Relaxed structures: Fm-3m TiN(100) on P3121 Se(10-10)

12 cells of TiN(100) on 5 of Se(10-10), with [03-1] along [1-21-3]; the film is strained by +2.7% and −1.8% in the plane and +0.1% along its normal. The learned potential PET-MAD placed the film on the substrate, for up to three pairs of terminations. DFT then relaxed up to 6 Å on each side of the interface, with the rest of the substrate held and the rest of the film rigid, and the same atoms of each slab alone.

The interface (72 N, 90 Se and 72 Ti atoms), relaxed in r2SCAN+rVV10:
234
Lattice="4.312 5.0312 0 -12.9359 10.0624 0 0 0 48" pbc="T T F"
Se -6.022 4.926 7.169
Se -1.71 4.926 7.169
Se 2.602 4.926 7.169
Se -10.334 9.957 7.169
Se -6.022 9.957 7.169
Se 1.185 1.598 7.948
Se -7.439 6.629 7.948
Se -3.127 6.629 7.948
Se 1.185 6.629 7.948
Se -7.439 11.66 7.948
Se -1.692 3.26 8.864
Se 2.619 3.26 8.864
Se -10.316 8.291 8.864
Se -6.005 8.291 8.864
Se -1.692 8.291 8.864
Se -3.856 5.018 11.048
Se 0.456 5.018 11.048
Se -12.48 10.05 11.048
Se -8.168 10.05 11.048
Se -3.856 10.05 11.048
Se -0.982 1.677 11.893
Se -5.294 6.708 11.893
Se -0.982 6.708 11.893
Se -9.606 11.739 11.893
Se -5.294 11.739 11.893
Se -3.821 3.354 12.744
Se 0.491 3.354 12.744
Se -8.133 8.385 12.744
Se -3.821 8.385 12.744
Se -8.133 13.417 12.744
Se -5.977 5.031 14.776
Se -1.665 5.031 14.776
Se 2.647 5.031 14.776
Se -10.289 10.062 14.776
Se -5.977 10.062 14.776
Se 1.174 1.677 15.627
Se -7.45 6.708 15.627
Se -3.138 6.708 15.627
Se 1.174 6.708 15.627
Se -7.45 11.739 15.627
Se -1.665 3.354 16.478
Se 2.647 3.354 16.478
Se -10.289 8.385 16.478
Se -5.977 8.385 16.478
Se -1.665 8.385 16.478
Se -3.821 5.031 18.511
Se 0.491 5.031 18.511
Se -12.445 10.062 18.511
Se -8.133 10.062 18.511
Se -3.821 10.062 18.511
Se -0.982 1.677 19.361
Se -5.294 6.708 19.361
Se -0.982 6.708 19.361
Se -9.606 11.739 19.361
Se -5.294 11.739 19.361
Se -3.821 3.354 20.212
Se 0.491 3.354 20.212
Se -8.133 8.385 20.212
Se -3.821 8.385 20.212
Se -8.133 13.417 20.212
Se -5.977 5.031 22.245
Se -1.665 5.031 22.245
Se 2.647 5.031 22.245
Se -10.289 10.062 22.245
Se -5.977 10.062 22.245
Se -3.141 6.722 22.978
Se -7.477 6.712 23.069
Se 1.201 6.71 23.135
Se -7.5 11.706 23.066
Se 1.21 1.687 23.151
Se -10.402 8.366 23.918
Se -1.731 3.397 23.995
Se 2.637 3.387 23.977
Se -6.132 8.444 23.976
Se -1.795 8.424 23.962
Se -4.573 6.077 25.817
Se -0.728 6.349 26.418
Se -9.769 10.252 26.374
Se -4.146 10.545 26.41
Se -0.172 0.445 26.681
Se -6.216 7.077 27.212
Se -3.254 4.864 27.322
Se -11.127 11.905 27.393
Se -9.372 7.385 27.479
Se -1.727 1.836 27.636
Se -8.295 13.165 27.554
Se 0.032 4.523 27.651
Se -7.859 10.591 27.665
Se -0.706 8.257 27.801
Se -4.499 8.775 27.935
Ti -1.281 1.868 30.207
N 0.53 2.943 30.24
N -2.365 3.763 30.241
Ti -0.546 4.808 30.211
N 4.112 5.054 30.218
N -1.649 6.683 30.244
Ti -9.165 7.335 30.179
N -7.362 8.397 30.237
N -10.254 9.251 30.183
Ti -8.441 10.271 30.222
Ti -11.317 11.156 30.231
Ti -7.778 13.274 30.192
Ti 2.31 4.009 30.319
N -5.241 4.636 30.272
Ti -3.424 5.641 30.29
N 1.226 5.878 30.306
Ti -6.3 6.508 30.294
N -4.497 7.502 30.297
Ti 0.147 7.729 30.294
Ti -2.716 8.596 30.318
Ti -5.571 9.455 30.288
N -3.771 10.513 30.254
N -6.643 11.325 30.259
N -9.54 12.172 30.283
N -1.273 1.886 32.313
Ti 0.503 2.941 32.338
Ti -2.347 3.758 32.337
N 2.322 3.991 32.304
N -0.555 4.817 32.315
Ti 4.133 5.044 32.332
N -3.428 5.65 32.313
N -6.306 6.51 32.312
Ti -1.622 6.678 32.346
N -9.179 7.354 32.293
N 0.158 7.756 32.327
Ti -7.392 8.415 32.333
N -2.713 8.6 32.314
Ti -10.251 9.223 32.307
N -5.585 9.445 32.316
N -8.457 10.281 32.302
Ti -3.804 10.52 32.342
N -11.329 11.121 32.29
Ti -6.667 11.343 32.323
Ti -9.522 12.146 32.331
N -7.74 13.223 32.291
Ti -5.228 4.609 32.351
Ti 1.234 5.894 32.352
Ti -4.5 7.541 32.357
Ti -1.268 1.89 34.427
Ti 2.324 3.984 34.41
Ti -0.556 4.818 34.431
Ti -3.429 5.663 34.421
Ti -6.307 6.506 34.42
Ti -9.181 7.348 34.42
Ti 0.163 7.758 34.421
Ti -2.713 8.601 34.417
N -10.255 9.231 34.447
Ti -5.582 9.443 34.418
Ti -8.461 10.281 34.417
Ti -11.333 11.115 34.412
Ti -7.737 13.217 34.414
N 0.526 2.938 34.458
N -2.35 3.776 34.461
N -5.226 4.616 34.465
N 4.119 5.037 34.455
N 1.244 5.869 34.467
N -1.633 6.71 34.464
N -4.51 7.553 34.466
N -7.383 8.394 34.457
N -3.789 10.491 34.462
N -6.663 11.331 34.455
N -9.535 12.167 34.457
N -1.271 1.891 36.532
N 2.322 3.987 36.532
N -0.553 4.826 36.532
N -3.427 5.664 36.532
N -6.302 6.503 36.532
N -9.177 7.341 36.532
N 0.166 7.761 36.532
N -2.709 8.599 36.532
N -5.583 9.438 36.532
N -8.458 10.276 36.532
N -11.332 11.115 36.532
N -7.739 13.211 36.532
Ti 0.524 2.942 36.561
Ti -2.351 3.78 36.561
Ti -5.226 4.619 36.561
Ti 4.117 5.038 36.561
Ti 1.242 5.876 36.561
Ti -1.632 6.715 36.561
Ti -4.507 7.553 36.561
Ti -7.382 8.392 36.561
Ti -10.256 9.231 36.561
Ti -3.788 10.488 36.561
Ti -6.663 11.327 36.561
Ti -9.538 12.165 36.561
Ti -1.273 1.89 38.639
Ti 2.32 3.987 38.639
Ti -0.554 4.825 38.639
Ti -3.429 5.664 38.639
Ti -6.304 6.502 38.639
Ti -9.178 7.341 38.639
Ti 0.164 7.76 38.639
Ti -2.71 8.599 38.639
Ti -5.585 9.437 38.639
Ti -8.46 10.276 38.639
Ti -11.334 11.114 38.639
Ti -7.741 13.211 38.639
N 0.525 2.938 38.66
N -2.35 3.777 38.66
N -5.224 4.615 38.66
N 4.118 5.035 38.66
N 1.244 5.873 38.66
N -1.631 6.712 38.66
N -4.506 7.55 38.66
N -7.38 8.389 38.66
N -10.255 9.227 38.66
N -3.787 10.485 38.66
N -6.662 11.324 38.66
N -9.536 12.162 38.66
Ti 0.525 2.938 40.637
Ti -2.35 3.777 40.637
Ti -5.224 4.615 40.637
Ti 4.118 5.034 40.637
Ti 1.244 5.873 40.637
Ti -1.631 6.712 40.637
Ti -4.506 7.55 40.637
Ti -7.38 8.389 40.637
Ti -10.255 9.227 40.637
Ti -3.787 10.485 40.637
Ti -6.662 11.323 40.637
Ti -9.536 12.162 40.637
N -1.272 1.892 40.816
N 2.322 3.988 40.816
N -0.553 4.826 40.816
N -3.428 5.665 40.816
N -6.302 6.504 40.816
N -9.177 7.342 40.816
N 0.166 7.761 40.816
N -2.709 8.6 40.816
N -5.583 9.438 40.816
N -8.458 10.277 40.816
N -11.333 11.116 40.816
N -7.739 13.212 40.816

The strained slab of Fm-3m TiN(100) alone (72 N and 72 Ti atoms), relaxed in r2SCAN+rVV10:
144
Lattice="4.312 5.0312 0 -12.9359 10.0624 0 0 0 24" pbc="T T F"
N 0.529 2.941 6.688
N -2.345 3.78 6.688
N -5.22 4.618 6.688
N 4.123 5.038 6.688
N 1.248 5.876 6.688
N -1.627 6.715 6.688
N -4.501 7.553 6.688
N -7.376 8.392 6.688
N -10.25 9.23 6.688
N -3.783 10.488 6.688
N -6.657 11.327 6.688
N -9.532 12.165 6.688
Ti -1.267 1.893 6.858
Ti 2.326 3.989 6.858
Ti -0.549 4.828 6.858
Ti -3.423 5.667 6.858
Ti -6.298 6.505 6.858
Ti -9.173 7.343 6.858
Ti 0.17 7.763 6.858
Ti -2.705 8.601 6.858
Ti -5.579 9.44 6.858
Ti -8.454 10.278 6.858
Ti -11.329 11.117 6.858
Ti -7.735 13.213 6.858
N -1.267 1.893 8.828
N 2.326 3.989 8.828
N -0.548 4.828 8.828
N -3.423 5.667 8.828
N -6.298 6.505 8.828
N -9.172 7.343 8.828
N 0.17 7.763 8.828
N -2.704 8.601 8.828
N -5.579 9.44 8.828
N -8.454 10.278 8.828
N -11.328 11.117 8.828
N -7.735 13.213 8.828
Ti 0.53 2.942 8.865
Ti -2.345 3.78 8.865
Ti -5.22 4.618 8.865
Ti 4.123 5.038 8.865
Ti 1.248 5.876 8.865
Ti -1.626 6.715 8.865
Ti -4.501 7.553 8.865
Ti -7.376 8.392 8.865
Ti -10.25 9.23 8.865
Ti -3.783 10.489 8.865
Ti -6.657 11.327 8.865
Ti -9.532 12.165 8.865
Ti -1.267 1.893 10.921
Ti 2.327 3.989 10.92
Ti -0.548 4.827 10.921
Ti -3.423 5.666 10.921
Ti -6.297 6.505 10.921
Ti -9.172 7.343 10.921
Ti 0.171 7.763 10.921
Ti -2.704 8.601 10.92
Ti -5.579 9.44 10.92
Ti -8.454 10.278 10.921
Ti -11.328 11.117 10.92
Ti -7.734 13.213 10.921
N 0.53 2.941 10.974
N -2.345 3.78 10.974
N -5.22 4.618 10.974
N 4.123 5.037 10.974
N 1.248 5.876 10.974
N -1.626 6.714 10.974
N -4.501 7.553 10.974
N -7.375 8.392 10.974
N -10.25 9.23 10.974
N -3.782 10.488 10.974
N -6.657 11.326 10.974
N -9.531 12.165 10.974
N -1.266 1.892 13.043
N 2.328 3.988 13.043
N -0.547 4.827 13.043
N -3.422 5.666 13.043
N -6.296 6.504 13.043
N -9.171 7.343 13.043
N 0.172 7.762 13.043
N -2.703 8.601 13.043
N -5.578 9.439 13.043
N -8.453 10.277 13.043
N -11.327 11.116 13.043
N -7.734 13.212 13.043
Ti 0.529 2.943 13.071
Ti -2.346 3.781 13.071
Ti -5.22 4.62 13.071
Ti 4.122 5.039 13.071
Ti 1.248 5.878 13.071
Ti -1.627 6.716 13.071
Ti -4.502 7.555 13.071
Ti -7.376 8.393 13.071
Ti -10.251 9.232 13.071
Ti -3.783 10.49 13.071
Ti -6.658 11.328 13.071
Ti -9.532 12.167 13.071
Ti -1.268 1.892 15.15
N 0.53 2.939 15.171
N -2.344 3.778 15.171
Ti 2.326 3.988 15.15
N -5.219 4.617 15.171
Ti -0.549 4.827 15.15
N 4.124 5.036 15.171
Ti -3.424 5.665 15.15
N 1.249 5.874 15.171
Ti -6.298 6.504 15.15
N -1.625 6.713 15.171
Ti -9.173 7.342 15.15
N -4.5 7.551 15.171
Ti 0.17 7.761 15.15
N -7.375 8.39 15.171
Ti -2.705 8.6 15.15
N -10.249 9.229 15.171
Ti -5.58 9.438 15.15
Ti -8.454 10.277 15.15
N -3.781 10.486 15.171
Ti -11.329 11.116 15.15
N -6.656 11.325 15.171
N -9.531 12.163 15.171
Ti -7.736 13.212 15.15
Ti 0.53 2.939 17.148
Ti -2.344 3.778 17.148
Ti -5.219 4.617 17.148
Ti 4.124 5.036 17.148
Ti 1.249 5.874 17.148
Ti -1.626 6.713 17.148
Ti -4.5 7.551 17.148
Ti -7.375 8.39 17.148
Ti -10.249 9.228 17.148
Ti -3.782 10.486 17.148
Ti -6.656 11.325 17.148
Ti -9.531 12.163 17.148
N -1.266 1.893 17.327
N 2.327 3.989 17.327
N -0.547 4.828 17.327
N -3.422 5.666 17.327
N -6.297 6.505 17.327
N -9.171 7.343 17.327
N 0.171 7.763 17.327
N -2.703 8.601 17.327
N -5.578 9.44 17.327
N -8.453 10.278 17.327
N -11.327 11.117 17.327
N -7.734 13.213 17.327
